Relaxed point defects in ScZn3N3 (P63/mmc)

Each is one defect in a periodic cell, named by the atoms that it adds and removes. Nearby atoms may have rearranged, and its site needn't be the most stable one. Unless it was free, the lattice is the bulk crystal's, which may come from another functional.

N in place of one Sc atom (N55Sc17Zn54, charge -3, atomic moments summing to 0.8 μB), loosely relaxed in r2SCAN:
126
Lattice="9.9057 0 0 4.9529 8.5786 0 0 0 16.8888" pbc="T T T"
Sc 8.257 2.819 -0.002
Sc 6.473 5.838 0.061
N 4.609 6.724 1.002
N 4.935 0.984 1.208
N 6.578 3.784 1.203
N 9.882 3.797 1.243
N 3.314 3.858 1.232
N 8.333 6.714 1.247
N 11.484 6.686 1.204
N 1.77 1.043 1.316
N 8.108 1.029 1.287
N 5.583 6.449 1.901
Zn 9.889 1.664 2.013
Zn 13.089 7.74 2.031
Zn 8.203 4.787 2.114
Zn 11.573 4.781 2.101
Zn 9.934 7.681 2.128
Zn 6.545 1.924 2.168
Zn 3.336 1.976 2.169
Zn 4.973 4.489 2.268
Zn 6.924 7.872 2.252
Zn 9.899 3.779 4.018
Zn 5.082 6.683 3.972
Zn 8.251 0.936 4.119
Zn 11.626 6.678 4.136
N 13.29 7.6 4.139
Zn 1.667 1.011 4.224
Zn 4.95 0.956 4.212
N 6.607 1.902 4.249
N 9.897 1.892 4.186
N 3.329 1.951 4.249
N 8.265 4.766 4.193
N 11.527 4.772 4.189
Zn 8.321 6.668 4.218
N 9.97 7.631 4.215
Zn 6.624 3.807 4.264
Zn 3.285 3.86 4.257
N 4.965 4.761 4.293
N 6.709 7.682 4.319
Zn 9.885 1.921 6.211
Zn 8.275 4.773 6.235
Zn 11.515 4.78 6.22
Zn 9.931 7.634 6.247
Zn 13.27 7.614 6.186
Zn 3.31 1.918 6.266
Zn 6.611 1.901 6.261
Zn 4.958 4.797 6.265
Zn 6.618 7.639 6.272
N 1.648 0.973 7.209
N 4.953 0.957 7.199
N 8.257 0.951 7.184
N 3.292 3.825 7.199
N 6.61 3.819 7.201
N 9.897 3.817 7.181
N 4.962 6.677 7.204
N 8.272 6.674 7.203
N 11.569 6.679 7.172
Sc 6.624 0.002 8.43
Sc 9.907 0.008 8.441
Sc 4.96 2.869 8.438
Sc 8.254 2.869 8.448
Sc 11.552 2.865 8.435
Sc 6.611 5.731 8.449
Sc 9.9 5.731 8.438
Sc 13.202 5.731 8.431
Sc 3.309 0.014 8.45
N 3.305 1.92 9.683
N 6.611 1.915 9.678
N 9.905 1.914 9.678
N 4.958 4.773 9.676
N 8.257 4.773 9.679
N 11.562 4.777 9.673
N 6.607 7.636 9.68
N 9.91 7.644 9.675
N 13.21 7.636 9.676
Zn 1.642 0.956 10.648
Zn 4.961 0.988 10.633
Zn 3.317 3.818 10.635
Zn 6.584 3.809 10.645
Zn 9.906 3.812 10.618
Zn 8.246 6.682 10.62
Zn 11.559 6.687 10.614
Zn 8.254 0.952 10.658
Zn 4.945 6.677 10.655
N 3.302 3.817 12.648
N 9.896 3.827 12.614
N 8.243 6.676 12.617
N 11.518 6.675 12.6
N 1.631 0.956 12.665
N 4.942 0.979 12.651
N 8.249 0.958 12.662
Zn 3.268 1.903 12.74
Zn 9.893 1.919 12.738
N 6.584 3.822 12.654
Zn 8.24 4.769 12.664
Zn 11.555 4.767 12.658
N 4.93 6.697 12.66
Zn 6.589 7.628 12.74
Zn 9.876 7.65 12.651
Zn 6.613 1.911 12.783
Zn 4.942 4.804 12.811
Zn 13.17 7.628 12.783
Zn 11.431 6.665 14.649
Zn 4.917 0.947 14.709
Zn 3.247 3.796 14.71
Zn 6.615 3.862 14.738
Zn 9.861 3.864 14.682
Zn 8.227 6.651 14.688
Zn 1.472 0.884 14.816
Zn 8.376 0.891 14.818
Zn 4.93 6.856 14.825
N 9.881 2.04 15.549
N 13.035 7.574 15.461
N 3.265 1.91 15.609
N 6.585 1.916 15.593
N 4.918 4.771 15.561
N 8.231 4.795 15.627
N 11.499 4.762 15.585
N 6.673 7.591 15.555
N 9.862 7.643 15.597
Sc 13.1 5.748 16.721
Sc 3.236 0.015 16.826
Sc 6.608 0.019 16.808
Sc 4.931 2.885 16.84
Sc 11.479 2.806 16.874
Sc 9.844 5.734 16.866

N in place of one Sc atom (N55Sc17Zn54, charge -5, atomic moments summing to 0.8 μB), loosely relaxed in r2SCAN:
126
Lattice="9.9057 0 0 4.9529 8.5786 0 0 0 16.8888" pbc="T T T"
Sc 3.32 5.735 0.003
N 1.555 0.563 0.142
Sc 1.604 2.579 0.09
N 4.927 0.946 1.234
N 3.33 3.805 1.236
N 6.595 3.815 1.233
N 9.859 3.837 1.229
N 8.289 6.666 1.152
N 8.116 1.018 1.326
N 4.915 6.553 1.324
N 11.568 6.657 1.251
Zn 6.134 8.043 1.676
N 1.587 1.402 2.119
Zn 11.577 4.679 2.122
Zn 8.204 4.81 2.098
Zn 9.878 7.626 2.102
Zn 13.288 7.703 2.069
Zn 6.532 1.932 2.168
Zn 9.647 1.986 2.226
Zn 4.981 4.731 2.168
Zn 3.44 1.969 2.25
Zn 5.004 6.716 4.048
Zn 8.132 6.765 4.024
Zn 1.609 1.017 4.104
Zn 11.556 6.67 4.072
Zn 4.933 0.921 4.242
Zn 8.22 0.934 4.219
Zn 3.306 3.822 4.226
Zn 6.601 3.818 4.194
Zn 9.866 3.85 4.193
N 4.95 4.794 4.248
N 8.222 4.836 4.185
N 11.546 4.761 4.207
N 9.88 7.592 4.181
N 13.201 7.608 4.205
N 6.569 1.909 4.251
N 3.333 1.929 4.369
N 9.809 1.962 4.38
N 6.561 7.702 4.396
Zn 8.236 4.811 6.209
Zn 11.55 4.771 6.244
Zn 9.882 7.572 6.209
Zn 13.214 7.591 6.224
Zn 3.289 1.898 6.309
Zn 6.595 1.906 6.263
Zn 9.898 1.908 6.313
Zn 4.943 4.793 6.25
Zn 6.583 7.642 6.305
N 4.955 0.925 7.209
N 8.231 0.936 7.223
N 3.292 3.821 7.226
N 6.594 3.815 7.188
N 9.889 3.838 7.213
N 4.927 6.657 7.238
N 8.256 6.661 7.222
N 11.543 6.664 7.185
N 1.643 0.963 7.272
Sc 4.945 2.855 8.438
Sc 8.245 2.868 8.442
Sc 6.599 5.72 8.446
Sc 9.897 5.713 8.446
Sc 11.548 8.575 8.441
Sc 11.547 2.85 8.465
Sc 3.298 5.708 8.46
Sc 8.256 8.573 8.453
Sc 14.845 8.572 8.466
N 3.305 1.903 9.674
N 6.602 1.912 9.685
N 9.891 1.908 9.672
N 4.948 4.747 9.684
N 8.244 4.754 9.675
N 11.562 4.76 9.694
N 6.601 7.613 9.663
N 9.908 7.635 9.681
N 13.201 7.627 9.686
Zn 4.932 0.995 10.649
Zn 6.581 3.8 10.634
Zn 9.907 3.785 10.624
Zn 4.972 6.668 10.645
Zn 8.238 6.679 10.609
Zn 11.556 6.672 10.615
Zn 1.648 0.926 10.668
Zn 8.264 0.965 10.656
Zn 3.315 3.748 10.673
N 1.631 0.879 12.604
N 4.942 0.971 12.644
N 9.918 3.798 12.597
Zn 8.258 4.733 12.625
N 4.942 6.64 12.613
N 8.294 6.637 12.558
N 11.561 6.665 12.602
Zn 9.913 7.638 12.642
N 8.265 0.957 12.653
Zn 6.617 1.894 12.736
N 3.292 3.748 12.667
N 6.593 3.806 12.66
Zn 4.919 4.743 12.739
Zn 11.572 4.755 12.66
Zn 13.216 7.627 12.687
Zn 9.953 1.885 12.87
Zn 6.628 7.57 12.94
Zn 3.218 1.826 12.965
Zn 8.419 6.538 14.618
Zn 5.033 0.945 14.706
Zn 6.615 3.826 14.721
Zn 9.946 3.884 14.668
Zn 11.545 6.635 14.665
Zn 8.32 0.86 14.785
Zn 3.246 3.798 14.76
Zn 4.847 6.662 14.752
Zn 1.178 0.592 15.104
N 6.697 7.292 15.193
N 9.806 2.071 15.414
N 9.964 7.599 15.541
N 13.112 7.554 15.55
N 3.454 1.944 15.554
N 6.642 1.898 15.62
N 8.272 4.739 15.626
N 4.943 4.752 15.625
N 11.561 4.774 15.608
Sc 8.277 2.816 16.821
Sc 4.918 2.871 16.844
Sc 6.607 5.814 16.819
Sc 8.381 8.542 16.766
Sc 9.936 5.661 16.873
Sc 11.673 8.565 16.87

Zn in place of one N atom (N53Sc18Zn55, charge +1), loosely relaxed in r2SCAN:
126
Lattice="9.9057 0 0 4.9529 8.5786 0 0 0 16.8888" pbc="T T T"
Sc 4.954 2.886 0.032
N 1.722 0.935 1.132
N 8.183 0.932 1.139
N 4.952 0.945 1.235
N 9.902 3.767 1.221
N 8.315 6.609 1.215
N 11.493 6.609 1.217
N 3.302 3.821 1.26
N 6.597 3.819 1.258
N 4.947 6.763 1.359
Zn 9.919 1.977 2.137
Zn 6.922 7.618 2.111
Zn 12.904 7.602 2.103
Zn 3.293 1.885 2.173
Zn 6.615 1.878 2.175
Zn 8.293 4.711 2.195
Zn 11.517 4.709 2.188
Zn 4.954 4.854 2.207
Zn 9.908 7.63 2.168
Zn 4.95 8.368 3.05
Zn 4.944 0.973 4.225
N 3.221 1.887 4.22
N 6.673 1.884 4.219
Zn 3.292 3.808 4.214
Zn 6.621 3.808 4.214
N 4.955 4.725 4.241
N 8.316 4.72 4.233
N 11.502 4.72 4.226
N 9.904 7.631 4.215
N 13.267 7.739 4.232
N 6.542 7.752 4.221
Zn 1.373 1.291 4.349
Zn 8.23 6.67 4.26
Zn 11.574 6.669 4.254
Zn 8.508 1.267 4.366
Zn 9.906 3.562 4.38
Zn 4.96 6.565 4.657
Zn 3.298 1.904 6.28
Zn 6.6 1.905 6.281
Zn 9.897 1.966 6.345
Zn 4.951 4.643 6.315
Zn 8.26 4.767 6.279
Zn 11.55 4.768 6.28
Zn 9.906 7.641 6.272
Zn 6.663 7.715 6.292
Zn 13.15 7.707 6.303
N 4.951 6.681 7.114
N 4.948 0.961 7.193
N 3.288 3.805 7.206
N 6.61 3.806 7.208
N 8.248 6.685 7.174
N 11.554 6.683 7.177
N 1.65 0.972 7.252
N 8.24 0.97 7.261
N 9.902 3.851 7.275
Sc 6.605 5.737 8.436
Sc 13.204 5.734 8.438
Sc 3.312 0.015 8.479
Sc 6.594 0.017 8.483
Sc 9.905 0.031 8.47
Sc 4.953 2.847 8.485
Sc 8.251 2.879 8.483
Sc 11.557 2.878 8.48
Sc 9.902 5.734 8.459
N 3.309 1.921 9.711
N 6.602 1.921 9.714
N 9.908 1.918 9.715
N 4.956 4.782 9.674
N 8.249 4.787 9.699
N 11.566 4.787 9.698
N 6.601 7.633 9.688
N 9.906 7.641 9.7
N 13.212 7.631 9.688
Zn 1.652 0.958 10.633
Zn 4.953 0.96 10.639
Zn 8.255 0.957 10.635
Zn 3.305 3.837 10.632
Zn 6.601 3.838 10.633
Zn 9.906 3.833 10.634
Zn 4.953 6.675 10.624
Zn 8.248 6.678 10.625
Zn 11.561 6.676 10.626
N 4.955 0.955 12.648
N 8.254 6.674 12.65
N 1.652 0.955 12.657
N 8.258 0.953 12.659
Zn 3.301 1.908 12.655
Zn 6.607 1.908 12.656
Zn 9.907 1.91 12.651
N 3.304 3.816 12.662
N 6.603 3.816 12.664
N 9.906 3.816 12.665
Zn 4.952 4.768 12.661
Zn 8.254 4.767 12.663
Zn 11.556 4.767 12.664
N 4.954 6.673 12.66
N 11.558 6.673 12.65
Zn 6.603 7.625 12.658
Zn 9.905 7.625 12.661
Zn 13.208 7.624 12.659
Zn 1.633 0.942 14.677
Zn 8.274 0.944 14.68
Zn 4.954 0.986 14.657
Zn 3.316 3.807 14.69
Zn 6.597 3.809 14.692
Zn 9.906 3.811 14.695
Zn 4.956 6.667 14.696
Zn 8.251 6.668 14.673
Zn 11.563 6.667 14.675
N 3.316 1.91 15.602
N 6.595 1.911 15.608
N 9.91 1.905 15.621
N 8.247 4.767 15.627
N 11.574 4.766 15.623
N 6.608 7.612 15.622
N 9.909 7.622 15.586
N 13.211 7.612 15.622
N 4.957 4.777 15.664
Sc 3.33 0.031 16.789
Sc 6.578 0.028 16.788
Sc 1.669 2.828 16.849
Sc 8.248 2.828 16.858
Sc 6.635 5.693 16.865
Sc 9.909 5.711 16.86
Sc 13.179 5.686 16.861
Sc 4.953 8.554 16.869

Zn in place of one N atom (N53Sc18Zn55, charge +3), loosely relaxed in r2SCAN:
126
Lattice="9.9057 0 0 4.9529 8.5786 0 0 0 16.8888" pbc="T T T"
Sc 9.906 5.741 0.037
Sc 8.276 8.565 0.039
Sc 11.531 8.56 0.039
N 4.949 0.95 1.245
N 1.64 0.955 1.217
N 8.258 0.954 1.215
N 3.294 3.807 1.228
N 6.605 3.805 1.224
N 9.902 3.801 1.217
N 4.949 6.674 1.224
N 8.253 6.668 1.243
N 11.552 6.667 1.246
Zn 3.293 1.911 2.17
Zn 6.611 1.911 2.171
Zn 9.904 1.905 2.171
Zn 4.953 4.765 2.166
Zn 8.252 4.754 2.17
Zn 11.557 4.753 2.171
Zn 6.594 7.628 2.168
Zn 9.905 7.624 2.182
Zn 13.216 7.627 2.17
Zn 1.647 0.955 4.19
Zn 4.953 0.954 4.165
Zn 8.258 0.955 4.189
N 3.299 1.904 4.2
N 6.604 1.905 4.2
N 9.904 1.906 4.218
Zn 3.303 3.811 4.184
Zn 6.603 3.811 4.184
Zn 9.905 3.809 4.192
N 4.952 4.763 4.212
N 8.253 4.763 4.201
N 11.555 4.763 4.202
Zn 4.952 6.67 4.184
Zn 8.252 6.671 4.169
Zn 11.559 6.671 4.166
N 6.601 7.625 4.2
N 9.904 7.623 4.187
N 13.208 7.625 4.199
Zn 3.307 1.896 6.205
Zn 6.6 1.896 6.206
Zn 4.957 4.768 6.226
Zn 8.254 4.776 6.207
Zn 11.554 4.776 6.206
Zn 6.613 7.622 6.206
Zn 9.911 7.629 6.179
Zn 13.198 7.627 6.207
Zn 9.903 1.905 6.257
N 4.952 0.95 7.147
N 8.259 6.675 7.143
N 11.554 6.674 7.148
N 1.633 0.964 7.226
N 8.268 0.963 7.224
N 3.294 3.806 7.196
N 6.606 3.803 7.189
N 9.906 3.792 7.226
N 4.948 6.678 7.185
Sc 9.908 5.758 8.332
Sc 8.287 8.566 8.337
Sc 1.753 2.921 8.365
Sc 4.958 2.859 8.431
Sc 8.159 2.926 8.369
Sc 3.307 5.727 8.434
Sc 4.958 8.461 8.367
Sc 11.533 8.567 8.353
Sc 6.616 5.73 8.453
N 8.233 4.79 9.641
N 6.609 7.603 9.643
N 9.907 7.628 9.647
N 3.331 1.909 9.668
N 6.586 1.909 9.671
N 4.958 4.769 9.666
N 11.578 4.796 9.659
N 13.201 7.608 9.666
Zn 1.998 0.749 10.607
Zn 7.951 0.777 10.608
Zn 4.958 0.945 10.611
Zn 3.315 3.819 10.632
Zn 6.59 3.813 10.634
Zn 9.903 4.253 10.606
Zn 4.947 6.66 10.634
Zn 8.269 6.688 10.615
Zn 11.551 6.686 10.613
Zn 9.94 1.948 11.158
N 1.568 1.003 12.572
N 8.324 0.994 12.594
N 9.907 3.711 12.561
N 8.254 6.67 12.646
N 4.949 0.955 12.655
Zn 3.289 1.91 12.689
Zn 6.61 1.908 12.686
N 3.303 3.813 12.654
N 6.607 3.813 12.653
Zn 11.553 4.749 12.694
Zn 4.954 4.767 12.673
Zn 8.259 4.752 12.698
N 4.955 6.676 12.652
N 11.557 6.665 12.654
Zn 6.597 7.635 12.695
Zn 9.907 7.626 12.672
Zn 13.212 7.63 12.688
Zn 9.894 1.892 13.484
Zn 8.07 0.847 14.746
Zn 4.951 0.94 14.709
Zn 3.316 3.818 14.697
Zn 6.59 3.816 14.696
Zn 4.951 6.66 14.695
Zn 8.267 6.678 14.71
Zn 11.544 6.675 14.71
Zn 1.813 0.863 14.755
Zn 9.908 3.987 14.76
N 9.909 1.909 15.527
N 3.318 1.91 15.619
N 6.589 1.91 15.625
N 4.957 4.77 15.625
N 8.249 4.777 15.614
N 11.568 4.777 15.616
N 6.612 7.615 15.615
N 9.906 7.627 15.642
N 13.204 7.61 15.623
Sc 1.668 2.868 16.882
Sc 4.948 2.861 16.875
Sc 8.238 2.865 16.88
Sc 3.301 5.714 16.875
Sc 6.599 5.715 16.874
Sc 4.95 8.559 16.879

Zn in place of one N atom (N53Sc18Zn55, charge -1), loosely relaxed in r2SCAN:
126
Lattice="9.9057 0 0 4.9529 8.5786 0 0 0 16.8888" pbc="T T T"
Sc 0.01 0.004 0.04
Sc 4.937 2.855 0.031
N 1.736 0.944 1.089
N 8.161 0.955 1.09
N 9.907 3.827 1.106
N 4.948 0.947 1.241
N 3.289 3.803 1.248
N 6.593 3.805 1.234
N 8.304 6.623 1.194
N 11.516 6.632 1.215
N 4.945 6.657 1.213
Zn 6.851 7.567 2.117
Zn 12.992 7.588 2.118
Zn 3.235 1.858 2.178
Zn 6.622 1.875 2.178
Zn 9.75 2.098 2.179
Zn 8.288 4.713 2.185
Zn 11.507 4.718 2.176
Zn 4.944 4.809 2.183
Zn 9.909 7.629 2.171
Zn 4.992 8.518 3.133
Zn 4.935 0.979 4.219
N 3.219 1.897 4.225
N 6.646 1.899 4.236
Zn 9.875 3.54 4.232
Zn 3.254 3.816 4.209
Zn 6.622 3.825 4.211
N 4.931 4.712 4.226
N 11.47 4.727 4.228
N 8.298 4.754 4.238
Zn 11.592 6.673 4.245
N 9.923 7.639 4.22
N 6.575 7.709 4.244
N 13.256 7.748 4.227
Zn 8.546 1.395 4.34
Zn 8.251 6.677 4.264
Zn 1.422 1.227 4.513
Zn 4.956 6.573 4.539
Zn 3.318 1.91 6.293
Zn 6.606 1.901 6.277
Zn 9.886 1.94 6.334
Zn 4.958 4.682 6.297
Zn 8.273 4.766 6.268
Zn 11.522 4.757 6.27
Zn 9.913 7.635 6.269
Zn 6.645 7.678 6.301
Zn 13.19 7.72 6.276
N 4.955 0.957 7.209
N 3.295 3.809 7.207
N 6.608 3.808 7.22
N 4.956 6.669 7.187
N 8.267 6.682 7.232
N 11.563 6.686 7.2
N 1.679 0.96 7.319
N 8.241 0.969 7.296
N 9.904 3.834 7.289
Sc 6.61 5.729 8.447
Sc 13.211 5.739 8.43
Sc 0.01 0.016 8.483
Sc 3.304 0.005 8.483
Sc 6.609 0.012 8.478
Sc 1.663 2.869 8.484
Sc 4.962 2.852 8.487
Sc 8.255 2.878 8.483
Sc 9.905 5.727 8.461
N 3.32 1.922 9.732
N 6.602 1.917 9.725
N 9.911 1.913 9.731
N 4.961 4.775 9.694
N 8.255 4.78 9.717
N 11.571 4.781 9.712
N 6.611 7.625 9.719
N 9.918 7.634 9.716
N 13.214 7.627 9.71
Zn 1.659 0.956 10.639
Zn 4.958 0.956 10.639
Zn 8.255 0.955 10.637
Zn 3.309 3.837 10.632
Zn 6.604 3.831 10.635
Zn 9.911 3.829 10.634
Zn 4.954 6.667 10.629
Zn 8.261 6.672 10.633
Zn 11.563 6.67 10.628
N 4.955 0.955 12.649
N 1.652 0.953 12.664
N 8.258 0.954 12.663
Zn 3.301 1.908 12.663
Zn 6.607 1.907 12.666
Zn 9.907 1.91 12.661
N 3.305 3.815 12.658
N 6.604 3.814 12.656
N 9.908 3.816 12.658
Zn 4.953 4.768 12.671
Zn 8.255 4.767 12.675
Zn 11.559 4.768 12.672
N 4.955 6.673 12.665
N 8.256 6.674 12.653
N 11.56 6.674 12.65
Zn 6.604 7.624 12.664
Zn 9.907 7.626 12.67
Zn 13.209 7.625 12.663
Zn 1.635 0.939 14.694
Zn 8.283 0.93 14.693
Zn 4.953 0.971 14.668
Zn 3.319 3.803 14.693
Zn 6.581 3.804 14.686
Zn 9.917 3.809 14.692
Zn 4.951 6.686 14.708
Zn 8.25 6.667 14.683
Zn 11.562 6.667 14.683
N 3.32 1.906 15.587
N 6.592 1.908 15.587
N 9.909 1.902 15.598
N 4.956 4.762 15.626
N 8.244 4.762 15.584
N 11.577 4.763 15.587
N 6.609 7.613 15.611
N 9.91 7.624 15.566
N 13.207 7.612 15.612
Sc 3.318 0.013 16.81
Sc 6.587 0.015 16.807
Sc 1.66 2.836 16.845
Sc 8.23 2.844 16.813
Sc 9.901 5.705 16.849
Sc 3.294 5.699 16.858
Sc 6.594 5.696 16.857

Zn in place of one N atom (N53Sc18Zn55, charge -3), relaxed in r2SCAN:
126
Lattice="9.9057 0 0 4.9529 8.5786 0 0 0 16.8888" pbc="T T T"
N 8.278 0.965 1.01
N 1.685 0.97 1.101
N 9.939 3.834 1.099
N 4.952 0.967 1.166
N 3.317 3.819 1.222
N 6.631 3.843 1.153
N 4.992 6.68 1.161
N 8.28 6.683 1.182
N 11.571 6.665 1.171
Zn 6.69 1.914 2.006
Zn 13.256 7.694 2.033
Zn 3.231 1.917 2.141
Zn 9.943 1.929 2.093
Zn 11.532 4.706 2.148
Zn 9.923 7.633 2.113
Zn 8.306 4.746 2.182
Zn 5.003 4.791 2.174
Zn 6.621 7.679 2.183
N 6.692 1.875 3.923
Zn 4.829 1.074 4.039
N 13.23 7.716 3.961
Zn 8.826 1.266 4.103
Zn 11.6 6.507 4.066
N 9.969 7.663 4.146
Zn 1.328 1.102 4.231
N 3.132 1.916 4.218
Zn 9.871 3.457 4.228
Zn 3.33 3.832 4.223
N 11.477 4.615 4.221
N 8.333 4.732 4.216
N 4.988 4.782 4.218
Zn 8.273 6.678 4.233
N 6.623 7.713 4.217
Zn 6.649 3.766 4.267
Zn 4.952 6.729 4.262
Zn 6.864 0.168 4.952
Zn 3.292 1.891 6.28
Zn 9.848 1.872 6.299
Zn 8.331 4.741 6.263
Zn 4.972 4.774 6.275
Zn 11.54 4.753 6.281
Zn 6.626 7.701 6.263
Zn 9.964 7.662 6.306
Zn 6.689 1.945 6.446
Zn 13.269 7.653 6.427
N 3.317 3.816 7.23
N 6.627 3.827 7.249
N 4.978 6.681 7.242
N 8.293 6.692 7.221
N 1.688 0.972 7.331
N 9.941 3.831 7.332
N 4.903 0.997 7.355
N 11.571 6.604 7.353
N 8.354 1.006 7.553
Sc 6.637 5.733 8.441
Sc 0.047 0.039 8.547
Sc 3.328 0.019 8.491
Sc 6.641 0.018 8.519
Sc 1.67 2.869 8.486
Sc 4.951 2.854 8.494
Sc 3.301 5.714 8.493
Sc 9.935 5.73 8.488
Sc 8.322 2.875 8.557
N 4.978 4.779 9.739
N 3.33 1.936 9.779
N 6.617 1.924 9.787
N 9.965 1.937 9.828
N 8.278 4.791 9.773
N 11.6 4.775 9.777
N 6.638 7.63 9.771
N 9.931 7.638 9.769
N 13.231 7.621 9.784
Zn 6.612 3.839 10.637
Zn 4.984 6.663 10.635
Zn 8.272 6.679 10.64
Zn 1.709 0.973 10.667
Zn 4.968 0.962 10.653
Zn 8.272 0.956 10.663
Zn 3.33 3.826 10.658
Zn 9.957 3.851 10.665
Zn 11.574 6.677 10.653
N 1.681 0.965 12.681
N 4.978 0.965 12.675
N 8.282 0.968 12.678
Zn 3.329 1.922 12.67
Zn 6.626 1.921 12.662
Zn 9.935 1.923 12.66
N 3.331 3.828 12.68
N 6.626 3.826 12.671
N 9.932 3.833 12.679
Zn 4.978 4.78 12.659
Zn 8.274 4.778 12.658
Zn 11.587 4.781 12.669
N 4.977 6.683 12.671
N 8.277 6.685 12.67
N 11.581 6.688 12.675
Zn 6.625 7.635 12.658
Zn 9.926 7.636 12.666
Zn 13.233 7.636 12.663
Zn 1.694 0.955 14.681
Zn 4.963 0.973 14.688
Zn 8.274 0.961 14.683
Zn 3.345 3.836 14.693
Zn 6.611 3.84 14.692
Zn 9.932 3.851 14.679
Zn 4.981 6.665 14.693
Zn 8.27 6.681 14.688
Zn 11.581 6.669 14.689
N 9.946 1.93 15.547
N 3.332 1.933 15.58
N 6.614 1.928 15.571
N 4.975 4.78 15.606
N 8.278 4.787 15.573
N 11.597 4.779 15.58
N 6.633 7.634 15.575
N 9.927 7.637 15.571
N 13.232 7.621 15.573
Sc 0.033 0.018 16.812
Sc 3.324 0.012 16.847
Sc 6.624 0.007 16.799
Sc 1.671 2.874 16.799
Sc 8.291 2.881 16.806
Sc 9.928 5.732 16.846
Sc 4.967 2.876 16.862
Sc 3.325 5.722 16.869
Sc 6.637 5.739 16.877

Zn in place of one N atom (N53Sc18Zn55, charge +2, atomic moments summing to 0.7 μB), relaxed in r2SCAN:
126
Lattice="9.9057 0 0 4.9529 8.5786 0 0 0 16.8888" pbc="T T T"
Sc 4.952 2.895 0.036
N 1.688 0.938 1.209
N 4.951 0.949 1.237
N 8.213 0.937 1.209
N 9.902 3.773 1.24
N 8.321 6.61 1.213
N 11.483 6.61 1.212
N 3.302 3.826 1.261
N 6.594 3.823 1.259
N 4.944 6.766 1.361
Zn 9.912 1.975 2.112
Zn 6.952 7.614 2.121
Zn 12.87 7.599 2.111
Zn 3.298 1.898 2.176
Zn 6.609 1.894 2.178
Zn 8.283 4.717 2.19
Zn 11.526 4.716 2.185
Zn 4.953 4.866 2.217
Zn 9.906 7.633 2.169
Zn 4.949 8.296 3.022
Zn 4.948 0.965 4.224
N 3.238 1.892 4.222
N 6.663 1.89 4.222
Zn 3.295 3.811 4.209
Zn 6.617 3.81 4.21
N 4.955 4.729 4.245
N 8.314 4.715 4.229
N 11.506 4.717 4.226
N 9.902 7.626 4.214
N 6.538 7.74 4.212
N 13.266 7.726 4.218
Zn 9.907 3.577 4.335
Zn 8.234 6.662 4.261
Zn 11.564 6.663 4.258
Zn 1.434 1.22 4.368
Zn 8.454 1.198 4.384
Zn 4.957 6.56 4.696
Zn 3.316 1.916 6.281
Zn 6.58 1.92 6.282
Zn 4.952 4.628 6.318
Zn 8.255 4.767 6.274
Zn 11.558 4.767 6.277
Zn 9.905 7.643 6.269
Zn 6.666 7.704 6.299
Zn 13.146 7.699 6.307
Zn 9.902 1.961 6.358
N 4.95 6.68 7.099
N 1.643 0.98 7.202
N 4.948 0.962 7.195
N 8.249 0.981 7.206
N 3.289 3.807 7.21
N 6.61 3.808 7.212
N 9.903 3.837 7.225
N 8.249 6.686 7.167
N 11.554 6.686 7.172
Sc 6.608 5.734 8.436
Sc 9.905 5.735 8.447
Sc 13.206 5.732 8.438
Sc 3.319 0.017 8.472
Sc 6.587 0.018 8.474
Sc 9.905 0.023 8.47
Sc 4.953 2.852 8.494
Sc 8.242 2.884 8.481
Sc 11.568 2.882 8.48
N 3.305 1.92 9.703
N 6.606 1.92 9.705
N 9.908 1.917 9.699
N 4.955 4.786 9.675
N 8.253 4.787 9.685
N 11.562 4.786 9.684
N 6.602 7.639 9.674
N 9.907 7.642 9.686
N 13.212 7.638 9.674
Zn 1.65 0.959 10.633
Zn 4.954 0.961 10.642
Zn 8.258 0.959 10.634
Zn 3.304 3.842 10.636
Zn 6.602 3.842 10.637
Zn 9.906 3.832 10.632
Zn 4.953 6.679 10.625
Zn 8.25 6.679 10.624
Zn 11.561 6.677 10.625
Zn 9.907 1.909 12.649
N 8.256 6.674 12.65
N 1.653 0.954 12.659
N 4.956 0.956 12.652
N 8.258 0.953 12.66
Zn 3.3 1.908 12.652
Zn 6.609 1.908 12.653
N 3.305 3.816 12.664
N 6.605 3.816 12.665
N 9.908 3.815 12.662
Zn 4.954 4.768 12.662
Zn 8.256 4.766 12.664
Zn 11.557 4.766 12.665
N 4.955 6.674 12.659
N 11.559 6.674 12.651
Zn 6.604 7.625 12.657
Zn 9.906 7.625 12.664
Zn 13.209 7.624 12.658
Zn 1.631 0.945 14.679
Zn 8.274 0.947 14.68
Zn 4.954 0.997 14.66
Zn 3.318 3.807 14.69
Zn 6.593 3.809 14.691
Zn 9.906 3.811 14.689
Zn 4.955 6.668 14.692
Zn 8.249 6.671 14.675
Zn 11.564 6.671 14.676
N 3.307 1.909 15.622
N 6.603 1.911 15.627
N 9.909 1.907 15.634
N 8.246 4.767 15.633
N 11.572 4.765 15.631
N 6.608 7.618 15.636
N 9.908 7.633 15.6
N 13.211 7.619 15.635
N 4.957 4.78 15.666
Sc 3.336 0.034 16.795
Sc 6.572 0.032 16.795
Sc 1.669 2.848 16.847
Sc 8.244 2.849 16.852
Sc 6.63 5.7 16.867
Sc 9.908 5.715 16.86
Sc 13.182 5.692 16.864
Sc 4.952 8.547 16.866
